Relaxed structures: P-3m1 La2O3(0001) on I-42d CuInS2(101)

8 cells of La2O3(0001) on 3 of CuInS2(101), with [1-100] along [11-1]; the film is strained by −0.3% and −4.0% in the plane and +2.9% along its normal. The learned potential PET-MAD placed the film on the substrate, for up to three pairs of terminations. DFT then relaxed up to 6 Å on each side of the interface, with the rest of the substrate held and the rest of the film rigid, and the same atoms of each slab alone.

The interface (30 Cu, 30 In, 48 La, 72 O and 60 S atoms), relaxed in r2SCAN+rVV10:
240
Lattice="-2.7485 6.1944 0 -13.7427 -6.1944 0 0 0 56" pbc="T T F"
S -12.278 -4.136 6.759
S -9.529 2.058 6.759
S -4.032 2.058 6.759
Cu -13.749 -5.532 7.396
Cu -11 0.662 7.396
Cu -5.503 0.662 7.396
Cu -13.433 -2.775 8.047
Cu -7.936 -2.775 8.047
Cu -5.187 3.42 8.047
S -12.501 -0.626 8.226
S -7.004 -0.626 8.226
S -1.507 -0.626 8.226
In -11.098 -4.754 8.807
In -8.35 1.441 8.807
In -2.853 1.441 8.807
S -15.016 -2.957 9.591
S -9.519 -2.957 9.591
S -6.77 3.237 9.591
In -10.993 -1.04 10.175
In -5.496 -1.04 10.175
In -2.747 5.154 10.175
S -12.349 -5.336 10.915
S -9.6 0.859 10.915
S -4.103 0.859 10.915
Cu -13.73 -3.565 11.398
Cu -8.233 -3.566 11.398
Cu -5.484 2.629 11.398
S -12.528 -1.709 12.009
S -7.031 -1.709 12.009
S -4.282 4.486 12.009
Cu -13.743 0.145 12.625
Cu -8.246 0.145 12.625
Cu -2.749 0.145 12.625
S -9.62 -4.267 13.098
S -6.871 1.927 13.098
S -1.374 1.927 13.098
In -10.994 -2.343 13.857
In -5.497 -2.343 13.857
In -2.749 3.852 13.857
S -14.957 -0.489 14.472
S -9.46 -0.489 14.472
S -3.963 -0.489 14.472
In -13.743 -4.83 15.088
In -10.994 1.364 15.088
In -5.497 1.364 15.088
S -12.368 -2.906 15.847
S -6.871 -2.906 15.847
S -4.123 3.289 15.847
Cu -13.743 -1.123 16.32
Cu -8.246 -1.123 16.32
Cu -2.748 -1.123 16.32
S -12.528 0.73 16.935
S -7.031 0.73 16.935
S -1.534 0.73 16.935
Cu -10.994 -3.611 17.551
Cu -8.246 2.584 17.551
Cu -2.749 2.584 17.551
S -15.117 -1.828 18.024
S -9.62 -1.828 18.024
S -4.123 -1.828 18.024
In -13.743 -6.098 18.783
In -10.994 0.097 18.783
In -5.497 0.096 18.783
S -12.209 -4.244 19.399
S -9.46 1.95 19.399
S -3.963 1.95 19.399
In -13.743 -2.391 20.014
In -8.246 -2.391 20.014
In -5.497 3.803 20.014
S -12.368 -0.467 20.773
S -6.871 -0.467 20.773
S -1.374 -0.467 20.773
Cu -10.994 -4.878 21.246
Cu -8.246 1.316 21.246
Cu -2.749 1.316 21.246
S -9.78 -3.025 21.862
S -7.031 3.17 21.862
S -1.534 3.17 21.862
Cu -10.994 -1.171 22.478
Cu -5.497 -1.171 22.478
Cu -2.749 5.023 22.478
S -15.117 0.611 22.95
S -9.62 0.611 22.95
S -4.123 0.611 22.95
In -13.743 -3.659 23.709
In -8.246 -3.659 23.709
In -5.497 2.536 23.709
S -12.209 -1.805 24.325
S -6.712 -1.805 24.325
S -3.963 4.389 24.325
In -13.743 0.048 24.941
In -8.246 0.048 24.941
In -2.749 0.048 24.941
S -9.628 -4.213 25.681
S -1.362 1.946 25.71
S -6.855 1.959 25.709
Cu -5.489 -2.456 26.169
Cu -10.98 -2.429 26.158
Cu -2.748 3.724 26.168
S -15.283 -0.603 26.765
S -9.795 -0.565 26.777
S -4.272 -0.602 26.8
Cu -11.047 1.271 27.402
Cu -13.771 -4.981 27.451
Cu -5.555 1.219 27.458
S -12.424 -3.135 27.799
S -4.069 2.942 27.895
S -9.639 3.051 27.869
In -5.402 4.935 28.546
In -8.223 -1.178 28.592
In -13.685 -1.15 28.579
S -6.745 0.645 29.326
S -12.231 0.712 29.254
S -1.102 0.495 29.371
In -11.112 -3.707 29.791
In -2.607 2.385 29.813
In -8.362 2.425 29.877
S -15.055 -1.77 30.531
S -9.588 -1.825 30.533
S -6.657 4.189 30.53
O -12.228 -3.663 31.535
O -3.156 1.668 31.727
O -9.256 2.13 31.768
O -12.82 0.407 32.311
O -6.495 -0.358 32.431
La -12.036 -1.656 32.792
La -2.238 -0.559 32.751
La -8.882 -3.92 32.881
La -8.64 0.019 32.946
La -15.007 0.646 32.928
La -5.25 1.541 32.909
La -5.493 -2.263 33.127
La -1.827 3.109 33.164
O -2.887 5.143 33.247
O -9.893 -1.88 33.52
O -5.919 3.709 33.456
O -13.916 -1.587 34.328
O -4.232 -0.125 34.253
O -10.704 0.693 34.344
O -0.874 1.324 34.325
O -11.222 -4.11 34.512
O -7.446 1.54 34.459
O -7.366 -2.342 34.568
O -3.607 2.828 34.649
La -13.154 -3.567 36.041
La -9.714 -2.042 35.984
La -12.828 0.348 36.011
La -5.894 3.365 35.972
La -2.528 4.92 36.018
La -6.337 -0.421 36.059
La -2.879 1.119 36.07
La -9.398 1.916 36.061
O -4.687 5.21 36.643
O -11.899 -1.695 36.662
O -8.525 -0.201 36.713
O -15.049 0.542 36.723
O -8.063 3.78 36.674
O -5.106 1.382 36.793
O -11.635 2.17 36.776
O -1.6 2.982 36.786
O -13.162 -3.565 38.538
O -9.726 -2.016 38.538
O -6.291 -0.468 38.538
O -12.818 0.307 38.538
O -2.855 1.081 38.538
O -9.383 1.855 38.538
O -5.947 3.404 38.538
O -2.511 4.952 38.538
La -11.925 -1.722 39.23
La -8.49 -0.173 39.23
La -15.017 0.601 39.23
La -5.054 1.375 39.23
La -11.582 2.15 39.23
La -1.618 2.924 39.23
La -8.146 3.698 39.23
La -4.71 5.247 39.23
O -10.992 -3.811 40.775
O -7.557 -2.262 40.775
O -14.084 -1.488 40.775
O -4.121 -0.714 40.775
O -10.649 0.061 40.775
O -0.685 0.835 40.775
O -7.213 1.609 40.775
O -3.777 3.158 40.775
La -13.153 -3.576 42.319
La -9.718 -2.028 42.319
La -6.282 -0.479 42.319
La -12.81 0.295 42.319
La -2.846 1.07 42.319
La -9.374 1.844 42.319
La -5.938 3.393 42.319
La -2.503 4.941 42.319
O -11.917 -1.734 43.012
O -8.481 -0.186 43.012
O -15.009 0.589 43.012
O -5.046 1.363 43.012
O -11.573 2.137 43.012
O -1.61 2.912 43.012
O -8.138 3.686 43.012
O -4.702 5.234 43.012
O -13.148 -3.583 44.778
O -9.712 -2.034 44.778
O -6.277 -0.485 44.778
O -12.804 0.289 44.778
O -2.841 1.063 44.778
O -9.369 1.837 44.778
O -5.933 3.386 44.778
O -2.497 4.935 44.778
La -11.914 -1.743 45.485
La -8.478 -0.195 45.485
La -15.006 0.58 45.485
La -5.043 1.354 45.485
La -11.57 2.128 45.485
La -1.607 2.902 45.485
La -8.135 3.677 45.485
La -4.699 5.225 45.485
O -10.965 -3.847 47.024
O -7.53 -2.298 47.024
O -14.057 -1.524 47.024
O -4.094 -0.75 47.024
O -10.622 0.025 47.024
O -0.658 0.799 47.024
O -7.186 1.573 47.024
O -3.75 3.122 47.024
La -13.1 -3.664 48.594
La -9.665 -2.115 48.594
La -6.229 -0.567 48.594
La -12.757 0.208 48.594
La -2.793 0.982 48.594
La -9.321 1.756 48.594
La -5.886 3.305 48.594
La -2.45 4.854 48.594
O -11.86 -1.827 49.276
O -8.425 -0.279 49.276
O -14.953 0.496 49.276
O -4.989 1.27 49.276
O -11.517 2.044 49.276
O -1.553 2.819 49.276
O -8.081 3.593 49.276
O -4.646 5.141 49.276

The strained slab of P-3m1 La2O3(0001) alone (48 La and 72 O atoms), relaxed in r2SCAN+rVV10:
120
Lattice="-2.7485 6.1944 0 -13.7427 -6.1944 0 0 0 30.24" pbc="T T F"
O -13.212 -3.49 6.642
O -9.776 -1.942 6.645
O -6.341 -0.393 6.641
O -12.868 0.381 6.647
O -2.905 1.155 6.642
O -9.433 1.93 6.644
O -5.997 3.479 6.649
O -2.562 5.027 6.648
La -12.318 -5.52 7.309
La -8.882 -3.973 7.31
La -5.447 -2.424 7.308
La -11.974 -1.651 7.309
La -2.011 -0.875 7.31
La -8.538 -0.101 7.308
La -5.102 1.445 7.309
La -1.666 2.994 7.309
O -11.016 -3.786 8.863
O -7.577 -2.238 8.863
O -14.104 -1.468 8.865
O -4.145 -0.686 8.861
O -10.669 0.085 8.864
O -0.708 0.863 8.862
O -7.234 1.629 8.864
O -3.797 3.178 8.866
La -13.165 -3.569 10.4
La -9.729 -2.021 10.4
La -6.293 -0.472 10.4
La -12.821 0.301 10.4
La -2.858 1.077 10.4
La -9.385 1.85 10.4
La -5.949 3.398 10.399
La -2.513 4.947 10.4
O -11.926 -1.73 11.096
O -8.491 -0.182 11.097
O -15.019 0.593 11.095
O -5.055 1.368 11.097
O -11.583 2.142 11.095
O -1.62 2.916 11.097
O -8.146 3.69 11.095
O -4.712 5.238 11.094
O -13.156 -3.582 12.886
O -9.721 -2.033 12.886
O -6.285 -0.484 12.886
O -12.813 0.29 12.886
O -2.849 1.064 12.886
O -9.377 1.838 12.886
O -5.941 3.387 12.886
O -2.506 4.936 12.886
La -11.92 -1.739 13.578
La -8.484 -0.19 13.578
La -15.012 0.584 13.578
La -5.048 1.359 13.578
La -11.576 2.133 13.578
La -1.613 2.907 13.578
La -8.14 3.681 13.578
La -4.705 5.23 13.578
O -10.987 -3.828 15.122
O -7.551 -2.279 15.122
O -14.079 -1.505 15.122
O -4.115 -0.731 15.122
O -10.643 0.044 15.122
O -0.68 0.818 15.122
O -7.207 1.592 15.122
O -3.772 3.141 15.122
La -13.148 -3.593 16.667
La -9.712 -2.044 16.667
La -6.276 -0.496 16.667
La -12.804 0.278 16.667
La -2.841 1.053 16.667
La -9.368 1.827 16.667
La -5.933 3.376 16.667
La -2.497 4.924 16.667
O -11.911 -1.751 17.359
O -8.476 -0.202 17.359
O -15.004 0.572 17.359
O -5.04 1.346 17.359
O -11.568 2.12 17.359
O -1.604 2.895 17.359
O -8.132 3.669 17.359
O -4.696 5.218 17.359
O -13.142 -3.599 19.126
O -9.707 -2.051 19.126
O -6.271 -0.502 19.126
O -12.799 0.272 19.126
O -2.835 1.046 19.126
O -9.363 1.821 19.126
O -5.927 3.369 19.126
O -2.492 4.918 19.126
La -11.908 -1.76 19.832
La -8.473 -0.211 19.832
La -15 0.563 19.832
La -5.037 1.337 19.832
La -11.565 2.111 19.832
La -1.601 2.886 19.832
La -8.129 3.66 19.832
La -4.693 5.209 19.832
O -10.96 -3.864 21.372
O -7.524 -2.315 21.372
O -14.052 -1.541 21.372
O -4.088 -0.766 21.372
O -10.616 0.008 21.372
O -0.653 0.782 21.372
O -7.18 1.556 21.372
O -3.745 3.105 21.372
La -13.095 -3.68 22.942
La -9.659 -2.132 22.942
La -6.223 -0.583 22.942
La -12.751 0.191 22.942
La -2.788 0.965 22.942
La -9.316 1.74 22.942
La -5.88 3.288 22.942
La -2.444 4.837 22.942
O -11.855 -1.844 23.623
O -8.419 -0.295 23.623
O -14.947 0.479 23.623
O -4.983 1.253 23.623
O -11.511 2.028 23.623
O -1.548 2.802 23.623
O -8.076 3.576 23.623
O -4.64 5.125 23.623

The interface (30 Cu, 30 In, 48 La, 72 O and 60 S atoms), relaxed in r2SCAN+rVV10:
240
Lattice="-2.7485 6.1944 0 -13.7427 -6.1944 0 0 0 56" pbc="T T F"
S -12.39 -0.529 6.766
S -6.893 -0.529 6.766
S -1.396 -0.528 6.766
S -14.881 -2.906 7.967
S -9.383 -2.906 7.967
S -6.635 3.288 7.967
In -13.353 1.217 8.051
In -7.856 1.217 8.051
In -2.358 1.217 8.051
In -10.977 -1.175 8.632
In -5.48 -1.175 8.632
In -2.731 5.019 8.632
S -12.477 -5.368 9.549
S -9.729 0.827 9.549
S -4.232 0.827 9.549
Cu -13.845 -3.522 9.906
Cu -8.348 -3.522 9.906
Cu -5.6 2.672 9.906
S -12.506 -1.733 10.551
S -7.009 -1.733 10.551
S -4.26 4.461 10.551
Cu -13.725 0.115 11.153
Cu -8.227 0.115 11.153
Cu -2.73 0.115 11.153
S -9.634 -4.272 11.662
S -6.885 1.922 11.662
S -1.388 1.922 11.662
In -10.994 -2.343 12.41
In -5.497 -2.343 12.41
In -2.749 3.852 12.41
S -14.957 -0.489 13.026
S -9.46 -0.489 13.026
S -3.963 -0.489 13.026
In -13.743 -4.83 13.642
In -10.994 1.364 13.642
In -5.497 1.364 13.642
S -12.368 -2.906 14.401
S -6.871 -2.906 14.401
S -4.123 3.289 14.401
Cu -13.743 -1.123 14.874
Cu -8.246 -1.123 14.874
Cu -2.748 -1.123 14.874
S -12.528 0.73 15.489
S -7.031 0.73 15.489
S -1.534 0.73 15.489
Cu -10.994 -3.611 16.105
Cu -8.246 2.584 16.105
Cu -2.749 2.584 16.105
S -15.117 -1.828 16.578
S -9.62 -1.828 16.578
S -4.123 -1.828 16.578
In -13.743 -6.098 17.337
In -10.994 0.097 17.337
In -5.497 0.096 17.337
S -12.209 -4.244 17.953
S -9.46 1.95 17.953
S -3.963 1.95 17.953
In -13.743 -2.391 18.568
In -8.246 -2.391 18.568
In -5.497 3.803 18.568
S -12.368 -0.467 19.327
S -6.871 -0.467 19.327
S -1.374 -0.467 19.327
Cu -10.994 -4.878 19.8
Cu -8.246 1.316 19.8
Cu -2.749 1.316 19.8
S -9.78 -3.025 20.416
S -7.031 3.17 20.416
S -1.534 3.17 20.416
Cu -10.994 -1.171 21.031
Cu -5.497 -1.171 21.031
Cu -2.749 5.023 21.031
S -15.117 0.611 21.504
S -9.62 0.611 21.504
S -4.123 0.611 21.504
In -13.743 -3.659 22.263
In -8.246 -3.659 22.263
In -5.497 2.536 22.263
S -12.209 -1.805 22.879
S -6.712 -1.805 22.879
S -3.963 4.389 22.879
In -13.743 0.048 23.495
In -8.246 0.048 23.495
In -2.749 0.048 23.495
S -9.62 -4.222 24.253
S -6.871 1.973 24.253
S -1.374 1.973 24.253
Cu -10.994 -2.439 24.726
Cu -5.497 -2.439 24.726
Cu -2.749 3.755 24.726
S -15.277 -0.586 25.342
S -9.78 -0.586 25.342
S -4.282 -0.586 25.342
Cu -5.485 1.268 25.929
Cu -13.743 -4.932 25.984
Cu -11.075 1.2 26.033
S -9.673 3.018 26.35
S -12.371 -3.14 26.434
S -4.142 3.06 26.4
In -2.683 -1.15 27.144
In -8.259 -1.264 27.179
In -13.741 -1.212 27.215
S -6.73 0.629 27.741
S -1.2 0.702 27.903
S -12.177 0.566 27.981
In -8.341 2.441 28.337
In -11.014 -3.756 28.434
In -2.74 2.575 28.393
S -4.234 -1.726 29.032
S -9.689 -1.737 29.139
S -15.374 -1.519 29.058
Cu -5.158 0.348 29.268
Cu -5.53 3.194 29.926
Cu -11.092 -0.004 29.954
Cu -0.493 0.609 30.045
Cu -13.967 -2.671 30.295
S -9.562 1.728 30.262
S -12.378 -4.176 30.409
Cu -8.261 -2.791 30.356
S -3.999 1.824 30.433
O -11.219 -0.421 31.913
O -1.026 0.264 31.899
O -14.51 -2.027 32.139
O -4.524 -1.217 32.222
O -8.093 -2.627 32.32
O -7.449 1.172 32.507
La -8.927 -0.569 32.846
La -15.351 0.005 32.939
La -1.924 2.274 32.926
La -8.506 3.198 32.918
La -12.282 -2.233 33.009
La -11.889 1.57 32.965
La -5.081 4.742 32.954
La -5.368 0.73 33.136
O -11.306 -4.315 33.446
O -4.117 2.686 33.422
O -9.905 1.396 34.346
O -13.083 -0.497 34.414
O -3.018 0.289 34.384
O -13.89 -3.943 34.468
O -10.104 -1.969 34.498
O -6.686 -0.954 34.484
O -2.802 4.925 34.498
O -6.636 3.158 34.634
La -11.472 -4.15 36.001
La -8.043 -2.534 36.025
La -7.683 1.293 36.041
La -4.255 2.853 35.989
La -14.548 -1.852 36.062
La -4.564 -1.146 36.076
La -11.1 -0.318 36.063
La -1.125 0.474 36.071
O -5.459 0.988 36.606
O -12.035 1.778 36.625
O -2.098 2.522 36.725
O -12.342 -2.176 36.766
O -8.886 -0.541 36.794
O -15.379 0.226 36.756
O -8.629 3.26 36.789
O -5.107 4.809 36.794
O -11.463 -4.146 38.547
O -8.027 -2.598 38.547
O -14.555 -1.823 38.547
O -4.591 -1.049 38.547
O -11.119 -0.275 38.547
O -1.156 0.499 38.547
O -7.684 1.274 38.547
O -4.248 2.822 38.547
La -12.356 -2.118 39.239
La -8.92 -0.569 39.239
La -15.448 0.205 39.239
La -5.484 0.979 39.239
La -12.012 1.754 39.239
La -2.049 2.528 39.239
La -8.577 3.302 39.239
La -5.141 4.851 39.239
O -13.633 -3.9 40.784
O -10.197 -2.352 40.784
O -6.761 -0.803 40.784
O -13.289 -0.029 40.784
O -3.326 0.746 40.784
O -9.853 1.52 40.784
O -6.418 3.068 40.784
O -2.982 4.617 40.784
La -11.472 -4.135 42.328
La -8.036 -2.586 42.328
La -14.564 -1.812 42.328
La -4.6 -1.038 42.328
La -11.128 -0.264 42.328
La -1.165 0.511 42.328
La -7.692 1.285 42.328
La -4.257 2.834 42.328
O -12.364 -2.106 43.02
O -8.928 -0.557 43.02
O -15.456 0.217 43.02
O -5.493 0.992 43.02
O -12.021 1.766 43.02
O -2.057 2.54 43.02
O -8.585 3.315 43.02
O -5.149 4.863 43.02
O -11.477 -4.128 44.787
O -8.041 -2.58 44.787
O -14.569 -1.806 44.787
O -4.605 -1.031 44.787
O -11.133 -0.257 44.787
O -1.17 0.517 44.787
O -7.698 1.292 44.787
O -4.262 2.84 44.787
La -12.367 -2.096 45.493
La -8.932 -0.548 45.493
La -15.459 0.226 45.493
La -5.496 1.001 45.493
La -12.024 1.775 45.493
La -2.06 2.549 45.493
La -8.588 3.324 45.493
La -5.152 4.872 45.493
O -13.66 -3.864 47.033
O -10.224 -2.316 47.033
O -6.788 -0.767 47.033
O -13.316 0.007 47.033
O -3.353 0.781 47.033
O -9.88 1.556 47.033
O -6.445 3.104 47.033
O -3.009 4.653 47.033
La -11.524 -4.047 48.603
La -8.089 -2.499 48.603
La -14.616 -1.725 48.603
La -4.653 -0.95 48.603
La -11.181 -0.176 48.603
La -1.217 0.598 48.603
La -7.745 1.373 48.603
La -4.309 2.921 48.603
O -12.421 -2.013 49.285
O -8.985 -0.464 49.285
O -15.513 0.31 49.285
O -5.549 1.085 49.285
O -12.077 1.859 49.285
O -2.114 2.633 49.285
O -8.642 3.408 49.285
O -5.206 4.956 49.285
